Relaxed surfaces of CaZn (Cmcm)

Miller indices refer to the conventional cell with roughly a = 4.2 Å, b = 11.2 Å, c = 4.5 Å. A slab's termination, or an adsorbate's site, needn't be the most stable one. Unless it was free, the lattice is the bulk crystal's, which may come from another functional.

A (010) slab (4 Ca and 4 Zn atoms), relaxed in RPBE:
8
Lattice="4.2906 0 0 0 4.495 0 0 0 24.1867" pbc="T T F"
Ca 0 1.124 7.628
Zn 2.145 3.371 8.511
Zn 2.145 1.124 9.944
Ca 0 3.371 10.891
Ca 2.145 1.124 13.295
Zn 0 3.371 14.242
Zn 0 1.124 15.676
Ca 2.145 3.371 16.559

A (010) slab with N added as an adsorbate (8 Ca, 1 N and 8 Zn atoms), relaxed in RPBE with the first 8 atoms held:
17
Lattice="4.2906 4.495 0 -4.2906 4.495 0 0 0 24.1867" pbc="T T F"
Ca 0 1.124 6.378
Ca 0 5.619 6.378
Zn -2.145 3.371 7.261
Zn 2.145 3.371 7.261
Zn -2.145 5.619 8.694
Zn 2.145 5.619 8.694
Ca 0 3.371 9.641
Ca 0 7.866 9.641
Ca -2.145 5.625 12.127
Ca 2.145 5.622 12.104
Zn -0.002 3.376 12.869
Zn 0.002 7.871 12.869
Zn 0.101 1.129 14.44
Zn -0.101 5.624 14.44
N -2.145 5.624 14.612
Ca 2.145 3.337 15.204
Ca -2.145 3.416 15.205

A (010) slab with N added as an adsorbate (8 Ca, 1 N and 8 Zn atoms), relaxed in RPBE with the first 8 atoms held:
17
Lattice="4.2906 4.495 0 -4.2906 4.495 0 0 0 24.1867" pbc="T T F"
Ca 0 1.124 6.378
Ca 0 5.619 6.378
Zn -2.145 3.371 7.261
Zn 2.145 3.371 7.261
Zn -2.145 5.619 8.694
Zn 2.145 5.619 8.694
Ca 0 3.371 9.641
Ca 0 7.866 9.641
Ca -2.145 5.621 12.015
Ca 2.145 5.617 12.015
Zn 0.002 7.866 12.814
Zn -0.001 3.371 13.016
Zn -0.001 1.013 14.555
Zn -0.001 5.729 14.555
N 0.003 7.866 14.893
Ca -2.102 3.371 15.413
Ca 2.104 3.371 15.413

A (010) slab (6 Ca and 6 Zn atoms), relaxed in r2SCAN:
12
Lattice="4.2153 0 0 0 4.4108 0 0 0 29.5354" pbc="T T F"
Ca 0 1.103 7.596
Zn 2.108 3.308 8.533
Zn 2.108 1.103 9.83
Ca 0 3.308 10.8
Ca 2.108 1.103 13.148
Zn 0 3.308 14.089
Zn 0 1.103 15.447
Ca 2.108 3.308 16.388
Ca 0 1.103 18.736
Zn 2.108 3.308 19.705
Zn 2.108 1.103 21.003
Ca 0 3.308 21.939

A (150) slab (14 Ca and 14 Zn atoms), relaxed in r2SCAN:
28
Lattice="4.4108 0 0 0 11.9447 0 0 0 28.1342" pbc="T T F"
Ca 3.308 6.635 7.795
Zn 1.103 8.833 7.856
Ca 1.103 11.788 8.569
Zn 3.308 9.596 8.771
Ca 3.308 3.033 9.601
Zn 1.103 5.325 9.591
Ca 1.103 8.199 10.734
Zn 3.308 5.91 10.772
Zn 1.103 1.588 11.311
Ca 3.308 11.224 11.586
Zn 3.308 2.229 12.59
Ca 1.103 4.5 12.559
Zn 1.103 9.768 13.528
Ca 3.308 7.416 13.768
Ca 1.103 0.81 14.366
Zn 3.308 10.402 14.606
Zn 1.103 5.996 15.544
Ca 3.308 3.725 15.575
Ca 1.103 8.946 16.549
Zn 3.308 6.638 16.823
Ca 3.308 0.027 17.4
Zn 1.103 2.315 17.362
Zn 3.308 2.901 18.543
Ca 1.103 5.192 18.533
Zn 1.103 10.574 19.363
Ca 3.308 8.382 19.565
Ca 1.103 1.59 20.34
Zn 3.308 11.337 20.278
